Relaxed surfaces of In2RhIr4CuB2 (P4/mbm)

Miller indices refer to the conventional cell with roughly a = 9.5 Å, c = 2.9 Å. A slab's termination, or an adsorbate's site, needn't be the most stable one. Unless it was free, the lattice is the bulk crystal's, which may come from another functional.

A (311) slab (20 B, 10 Cu, 20 In, 40 Ir and 10 Rh atoms), relaxed in r2SCAN with the first 34 atoms held:
100
Lattice="9.938 0 0 -2.6202 12.7019 0 0 0 24.8091" pbc="T T F"
Ir 6.258 4.881 10.472
Ir 4.045 8.497 10.465
In 8.914 3.642 10.613
In 3.508 5.625 10.732
B 2.204 9.566 10.813
Ir 1.225 11.489 10.761
Ir 0.386 1.172 11.332
Ir 4.311 2.956 11.375
Ir 0.853 5.34 11.946
B -0.126 7.263 11.894
In -1.431 11.204 11.975
In 5.722 0.486 12.094
Ir 7.97 8.332 12.242
Ir 5.757 11.948 12.235
B 8.483 1.393 12.434
Cu 1.912 2.999 12.405
Rh 6.881 2.999 12.405
B 5.279 4.605 12.375
Rh 0.602 9.35 12.405
Cu 5.571 9.35 12.405
Ir 5.385 6.751 12.574
Ir 3.172 10.367 12.567
In 8.04 5.512 12.715
In 2.635 7.495 12.834
Ir 2.972 0.657 12.863
B 1.33 11.436 12.915
Ir -0.487 3.041 13.434
Ir 3.438 4.826 13.478
Ir -0.021 7.21 14.048
B -1 9.133 13.996
In 0.316 0.372 14.077
In 4.848 2.355 14.196
Ir 7.504 1.116 14.337
Ir 7.097 10.202 14.344
In -0.313 6.949 7.371
In 4.999 9.383 7.416
Ir 3.432 11.782 7.595
B 1.732 3.667 7.839
In 0.008 1.616 7.971
Ir 2.717 1.935 8.016
In 4.644 4.005 7.999
B 6.936 0.864 8.15
Cu 7.273 5.591 8.128
Ir -0.227 4.361 8.161
Rh 2.191 5.782 8.248
Cu 0.998 12.076 8.242
Ir 7.412 8.323 8.263
B 7.482 10.378 8.301
Rh 6.018 12.037 8.269
Ir 7.33 2.937 8.427
Ir 4.904 6.713 8.537
B 3.146 7.755 8.586
Ir 2.372 9.692 8.674
Ir 5.137 1.342 9.096
In -0.269 9.461 9.203
Ir -1.355 11.976 9.219
B 0.742 5.462 9.723
Ir 1.766 3.565 9.975
In 4.13 11.243 10.105
B 6.106 2.814 10.183
Ir -1.13 6.475 10.19
Ir 6.691 10.134 10.244
B 6.718 12.322 10.237
Cu 2.795 1.123 10.34
Rh 1.407 7.591 10.298
Rh 7.696 1.124 10.355
Cu 6.43 7.512 10.386
Cu 4.712 11.187 14.423
Cu 1.029 4.874 14.469
Rh 6.066 4.873 14.454
Rh -0.203 11.109 14.511
B 7.656 3.184 14.626
B 4.424 6.377 14.572
Ir 4.451 8.565 14.565
Ir 2.334 12.224 14.619
In 7.012 7.457 14.704
Ir 2.058 2.432 14.834
B 3.083 0.535 15.086
Ir 2.559 6.724 15.59
In 1.472 9.238 15.606
Ir 8.625 4.655 15.713
Ir -1.168 9.007 16.135
B -1.942 10.944 16.223
Ir 6.238 11.986 16.272
Ir 6.432 3.06 16.382
Rh 5.124 6.662 16.54
B 3.66 8.321 16.508
Ir 3.73 10.376 16.546
Rh 1.633 0.216 16.561
Ir 4.051 1.636 16.648
Cu 0.206 6.623 16.567
Cu 6.49 0.406 16.681
B 6.826 5.133 16.659
In 9.118 1.992 16.811
Ir 1.108 4.062 16.793
In 3.816 4.382 16.838
B 2.093 2.33 16.97
Ir 7.71 6.917 17.214
In 6.143 9.316 17.393
In 1.517 11.75 17.438

A (210) slab (12 B, 6 Cu, 12 In, 24 Ir and 6 Rh atoms), relaxed in r2SCAN with the first 26 atoms held:
60
Lattice="2.9462 0 0 0 21.2231 0 0 0 27.3137" pbc="T T F"
In 0 13.481 11.415
Ir 1.473 1.787 11.527
Rh 1.473 6.367 11.535
Ir 1.473 10.947 11.542
Cu 0 16.978 11.535
In 0 20.476 11.654
In 0 8.609 12.282
Ir 1.473 15.432 13.037
B 0 11.097 13.111
Ir 1.473 18.481 13.081
B 0 5.821 13.171
Ir 1.473 4.252 13.321
Cu 0 2.122 13.657
Rh 1.473 12.734 13.657
Ir 1.473 21.216 13.992
B 0 19.646 14.143
Ir 1.473 6.987 14.233
B 0 14.37 14.202
Ir 1.473 10.035 14.277
In 0 16.859 15.032
In 0 4.992 15.659
Ir 1.473 2.458 15.786
Cu 0 8.489 15.779
Ir 1.473 14.521 15.772
Rh 1.473 19.101 15.779
In 0 11.986 15.899
In 0 0.899 7.07
Ir 1.473 19.618 7.383
In 0 17.268 7.67
Ir 1.473 2.814 8.813
B 0 19.651 8.916
Ir 1.473 5.656 8.959
B 0 14.381 8.994
B 0 7.094 9.227
Ir 1.473 12.92 9.262
Cu 0 10.655 9.368
Rh 1.473 0.073 9.478
Ir 1.473 15.768 9.493
Ir 1.473 8.475 9.804
B 0 1.702 9.877
Ir 1.473 18.564 10.069
In 0 4.131 10.846
In 0 0.111 16.547
Ir 1.473 6.977 17.22
Ir 1.473 9.96 17.263
B 0 2.675 17.39
Ir 1.473 16.951 17.494
Rh 1.473 4.266 17.825
Cu 0 14.82 17.964
Ir 1.473 12.653 18.073
B 0 18.283 18.109
B 0 6.061 18.429
Ir 1.473 19.705 18.428
Ir 1.473 1.601 18.548
B 0 11.099 18.5
Ir 1.473 5.95 19.942
Rh 1.473 10.476 19.876
Cu 0 21.207 19.904
In 0 3.485 20.239
In 0 8.258 20.335

A (211) slab (20 B, 10 Cu, 20 In, 40 Ir and 10 Rh atoms), relaxed in r2SCAN with the first 36 atoms held:
100
Lattice="9.938 0 0 -1.7468 11.0341 0 0 0 26.4755" pbc="T T F"
In -0.558 7.642 11.043
Rh 1.475 5.74 11.111
Cu 6.444 5.74 11.111
In 3.508 3.838 11.18
Ir 4.311 1.095 11.303
Ir 6.63 8.324 11.44
Ir 4.045 6.708 11.465
In 3.975 9.567 11.538
B 2.204 7.691 12.011
B 6.736 10.392 12.045
Cu 1.912 0.941 12.322
Rh 6.881 0.941 12.322
Ir 0.853 3.327 12.318
Ir 1.225 9.588 12.326
B 5.279 2.523 12.599
B -0.126 5.224 12.633
In 8.04 3.348 13.106
Ir 5.385 4.592 13.203
Ir 7.97 6.207 13.178
Ir 9.451 0.786 13.34
Rh 0.602 7.175 13.532
Cu 5.571 7.175 13.532
In -1.431 9.078 13.463
In 2.635 5.273 13.6
Ir 3.438 2.53 13.723
Ir 3.172 8.143 13.885
Ir 5.757 9.759 13.86
In 3.101 11.002 13.958
B 1.33 9.126 14.431
B 7.609 0.793 14.465
Cu 1.039 2.376 14.742
Rh 6.008 2.376 14.742
Ir -0.021 4.762 14.738
Ir 0.351 11.023 14.746
B 4.406 3.958 15.019
B -1 6.659 15.053
Cu 1.612 9.646 7.574
Ir 1.935 7.075 7.729
Rh 6.773 9.447 7.712
In 0.44 0.272 7.807
B 3.461 5.847 7.8
Ir 3.039 1.147 7.857
B 1.533 2.469 7.867
B 5.282 10.777 7.943
In -0.464 5.906 8.042
In 4.935 2.996 8.064
In 4.506 8.186 8.191
Ir 7.321 1.711 8.499
Ir -0.298 3.142 8.459
Cu 7.272 4.395 8.609
Rh 2.287 4.294 8.657
Ir -0.45 8.726 8.652
Ir 3.464 10.762 8.888
Ir 7.173 7.021 9.047
Ir 4.916 5.51 9.092
B 2.946 6.379 9.546
B 7.564 9.017 9.56
Cu 0.986 10.599 9.87
Ir 1.781 1.978 10.039
Ir 2.069 8.289 10.017
Rh 5.982 10.566 10.043
B 6.096 1.188 10.125
B 0.721 3.858 10.152
In 9.031 1.792 10.713
Ir 6.265 3.19 10.83
Ir 8.809 4.753 10.81
Ir -1.353 10.343 10.955
In 7.058 4.855 15.545
Ir 7.135 7.639 15.539
Ir 4.498 5.984 15.588
Ir 8.61 2.204 15.752
Rh -0.217 8.568 15.879
Cu 4.717 8.574 15.883
In 7.635 10.487 15.929
In 1.804 6.841 16.033
Ir 2.512 4.012 16.078
Ir 6.659 0.11 16.201
Ir 2.345 9.623 16.234
In 3.865 1.582 16.339
B 6.84 2.155 16.858
B 0.444 10.553 16.919
Ir 1.053 1.347 17.126
Ir -0.904 6.221 17.166
Cu 0.161 3.791 17.291
Rh 4.931 3.96 17.392
B 3.494 5.428 17.572
B 8.069 8.031 17.555
Ir 6.253 8.988 17.82
Ir 3.822 7.434 17.92
Ir 7.642 3.79 17.957
Rh -0.956 9.784 18.253
Ir 1.631 5.59 18.356
In 6.307 6.28 18.392
Cu 3.906 9.981 18.386
Ir 3.334 0.132 18.491
Ir 5.721 1.548 18.475
In 8.487 0.656 18.591
In 2.433 2.953 18.869
In 1.401 8.386 18.882
B 6.059 3.401 19.057

A (110) slab (8 B, 4 Cu, 8 In, 16 Ir and 4 Rh atoms), relaxed in r2SCAN with the first 17 atoms held:
40
Lattice="2.9462 0 0 0 13.4226 0 0 0 28.4011" pbc="T T F"
In 0 3.356 11.897
Ir 1.473 8.625 11.897
Ir 1.473 11.509 11.897
Cu 0 0 12.889
Cu 0 6.711 12.889
Ir 1.473 1.914 13.881
Ir 1.473 4.797 13.881
In 0 10.067 13.881
B 0 3.356 14.52
Ir 1.473 7.703 14.803
Ir 1.473 12.431 14.803
In 0 0.992 16.245
Rh 1.473 3.356 16.245
In 0 5.719 16.245
B 0 8.342 16.245
Rh 1.473 10.067 16.245
B 0 11.792 16.245
In 0 3.356 7.152
Ir 1.473 1.05 8.188
Ir 1.473 5.661 8.188
In 0 7.992 8.51
In 0 12.142 8.51
Rh 1.473 10.067 9.513
B 0 1.511 9.633
Rh 1.473 3.356 9.644
B 0 5.201 9.633
Ir 1.473 0.981 11.066
Ir 1.473 5.73 11.066
B 0 10.067 11.122
Ir 1.473 7.648 17.68
Ir 1.473 12.486 17.68
In 0 10.067 18.496
Ir 1.473 1.911 18.564
Ir 1.473 4.8 18.564
B 0 3.356 18.753
Cu 0 0.072 19.671
Cu 0 6.639 19.671
Ir 1.473 8.681 20.393
Ir 1.473 11.453 20.393
B 0 10.067 20.959

A (210) slab (12 B, 6 Cu, 12 In, 24 Ir and 6 Rh atoms), relaxed in r2SCAN with the first 20 atoms held:
60
Lattice="2.9462 0 0 0 21.2231 0 0 0 26.3191" pbc="T T F"
In 0 12.614 11.415
In 0 0.747 12.042
Cu 0 4.245 12.162
Ir 1.473 10.276 12.155
Rh 1.473 14.856 12.162
Ir 1.473 19.436 12.169
In 0 7.742 12.282
In 0 17.098 12.909
Ir 1.473 2.699 13.664
Ir 1.473 5.747 13.708
B 0 19.587 13.739
B 0 14.311 13.799
Ir 1.473 12.741 13.949
Rh 1.473 0 14.284
Cu 0 10.612 14.284
Ir 1.473 8.482 14.62
B 0 1.636 14.83
B 0 6.912 14.77
Ir 1.473 15.476 14.861
Ir 1.473 18.525 14.904
In 0 21.01 7.266
In 0 4.384 7.489
In 0 9.216 7.711
Rh 1.473 2.118 7.927
In 0 16.487 7.92
Ir 1.473 6.706 8.003
Cu 0 12.776 8.067
Ir 1.473 18.815 8.07
Ir 1.473 11.149 9.42
Ir 1.473 14.439 9.392
B 0 1.759 9.451
B 0 6.583 9.489
Ir 1.473 0.079 9.786
Cu 0 19.175 10.047
Rh 1.473 8.47 10.091
B 0 10.047 10.547
B 0 15.507 10.472
Ir 1.473 17.055 10.499
Ir 1.473 2.727 10.704
Ir 1.473 5.791 10.766
In 0 4.139 15.683
Rh 1.473 6.369 16.342
In 0 13.51 16.322
Ir 1.473 1.826 16.395
Ir 1.473 11.095 16.418
Cu 0 17.011 16.46
In 0 20.334 16.457
In 0 8.648 17.002
Ir 1.473 15.543 18.008
Ir 1.473 4.293 18.141
B 0 11.13 18.148
Ir 1.473 18.336 18.172
Cu 0 2.127 18.566
Rh 1.473 12.792 18.629
Ir 1.473 21.131 18.579
B 0 5.657 18.732
B 0 14.369 18.743
B 0 19.625 18.848
Ir 1.473 7.087 18.908
Ir 1.473 9.875 18.926

A (310) slab (16 B, 8 Cu, 16 In, 32 Ir and 8 Rh atoms), relaxed in r2SCAN with the first 32 atoms held:
80
Lattice="2.9462 0 0 0 30.0139 0 0 0 26.8747" pbc="T T F"
Cu 0 3.001 11.43
B 0 14.278 11.388
Cu 0 18.008 11.43
Ir 1.473 20.164 11.399
Ir 1.473 15.853 11.461
B 0 21.739 11.472
In 0 11.392 11.873
In 0 6.446 12.043
B 0 26.97 12.159
Ir 1.473 8.973 12.276
Ir 1.473 1.258 12.698
Ir 1.473 22.743 12.688
Rh 1.473 13.506 12.93
Rh 1.473 28.513 12.93
Ir 1.473 4.27 13.173
Ir 1.473 25.754 13.163
Ir 1.473 18.039 13.585
B 0 0.042 13.702
In 0 20.566 13.818
In 0 15.62 13.987
B 0 5.274 14.389
Cu 0 9.004 14.431
Ir 1.473 11.16 14.4
Cu 0 24.011 14.431
Ir 1.473 6.849 14.462
B 0 12.735 14.473
In 0 2.388 14.875
In 0 27.456 15.044
B 0 17.966 15.16
Ir 1.473 29.983 15.277
Ir 1.473 13.739 15.69
Ir 1.473 22.268 15.7
Ir 1.473 22.296 7.464
In 0 3.809 7.623
Ir 1.473 6.171 7.685
In 0 8.656 7.688
B 0 23.689 7.825
In 0 20.051 8.349
Cu 0 27.129 8.421
Cu 0 12.023 8.484
B 0 0.788 8.591
Ir 1.473 24.934 8.591
Ir 1.473 29.33 8.708
In 0 15.682 8.968
B 0 5.979 9.21
Ir 1.473 2.106 9.252
Ir 1.473 18.001 9.422
Ir 1.473 10.284 9.689
Rh 1.473 7.546 9.994
Rh 1.473 22.436 10.007
Ir 1.473 13.357 10.138
Ir 1.473 4.776 10.212
Ir 1.473 27.002 10.593
B 0 9.05 10.664
In 0 29.697 10.923
In 0 24.568 10.984
Rh 1.473 4.48 15.866
Rh 1.473 19.499 15.86
Ir 1.473 25.23 16.112
Ir 1.473 16.753 16.2
Ir 1.473 8.997 16.661
In 0 11.326 16.741
B 0 21.154 16.722
In 0 6.558 16.865
Ir 1.473 2.119 17.305
Ir 1.473 27.792 17.29
Cu 0 15.022 17.529
B 0 26.2 17.497
Cu 0 29.962 17.491
B 0 3.356 18.134
In 0 18.36 18.132
Ir 1.473 20.832 18.211
B 0 8.802 18.409
Ir 1.473 12.984 18.403
Ir 1.473 4.729 18.529
Rh 1.473 25.361 18.76
In 0 23.09 18.872
Ir 1.473 7.439 18.97
Rh 1.473 10.296 19.156
B 0 11.858 19.241

A (110) slab (8 B, 4 Cu, 8 In, 16 Ir and 4 Rh atoms), relaxed in r2SCAN with the first 14 atoms held:
40
Lattice="2.9462 0 0 0 13.4226 0 0 0 27.7626" pbc="T T F"
Ir 1.473 7.703 11.967
Ir 1.473 12.431 11.967
B 0 3.356 12.251
Ir 1.473 1.914 12.89
Ir 1.473 4.797 12.89
In 0 10.067 12.889
Cu 0 0 13.881
Cu 0 6.711 13.881
In 0 3.356 14.873
Ir 1.473 8.625 14.873
Ir 1.473 11.509 14.873
B 0 10.067 15.512
Ir 1.473 0.992 15.795
Ir 1.473 5.72 15.795
Cu 0 0.136 7.327
In 0 9.975 8.036
B 0 3.508 8.143
Ir 1.473 2.036 8.233
Ir 1.473 4.941 8.371
Ir 1.473 7.649 9.082
Ir 1.473 12.342 9.062
B 0 8.341 10.448
In 0 0.984 10.478
B 0 11.74 10.502
Rh 1.473 3.347 10.594
In 0 5.713 10.615
Rh 1.473 10.049 10.568
In 0 12.425 17.148
Rh 1.473 3.338 17.195
Rh 1.473 10.059 17.169
B 0 1.629 17.315
B 0 5.029 17.26
In 0 7.695 17.284
Ir 1.473 0.938 18.68
Ir 1.473 5.63 18.701
Ir 1.473 11.652 19.392
Ir 1.473 8.747 19.529
B 0 10.219 19.62
In 0 3.264 19.727
Cu 0 6.848 20.435

A (100) slab (8 B, 4 Cu, 8 In, 16 Ir and 4 Rh atoms), relaxed in r2SCAN with the first 22 atoms held:
40
Lattice="2.9462 0 0 0 9.4912 0 0 0 32.871" pbc="T T F"
B 0 5.965 11.464
In 0 3.074 11.916
Ir 1.473 0.652 12.299
Ir 1.473 5.398 12.935
In 0 7.82 13.319
B 0 1.22 13.77
Ir 1.473 2.691 14.338
Rh 1.473 0 14.99
Cu 0 4.746 14.99
Ir 1.473 6.8 15.642
B 0 8.271 16.21
In 0 1.671 16.661
Ir 1.473 4.093 17.045
Ir 1.473 8.839 17.681
In 0 6.417 18.064
B 0 3.526 18.516
Ir 1.473 2.055 19.083
Cu 0 0 19.736
Rh 1.473 4.746 19.736
Ir 1.473 7.437 20.388
B 0 5.965 20.955
In 0 3.074 21.407
In 0 1.236 7.356
Ir 1.473 3.867 7.652
In 0 6.296 7.793
Ir 1.473 8.56 8.385
B 0 3.436 9.081
Ir 1.473 2.015 9.803
Rh 1.473 4.764 10.243
Cu 0 9.409 10.251
Ir 1.473 7.392 10.897
Ir 1.473 0.686 21.876
Ir 1.473 5.411 22.417
In 0 7.983 22.688
B 0 1.346 23.471
Ir 1.473 2.843 23.688
Cu 0 4.788 24.556
Rh 1.473 0.224 24.689
Ir 1.473 6.953 24.802
B 0 8.272 25.257
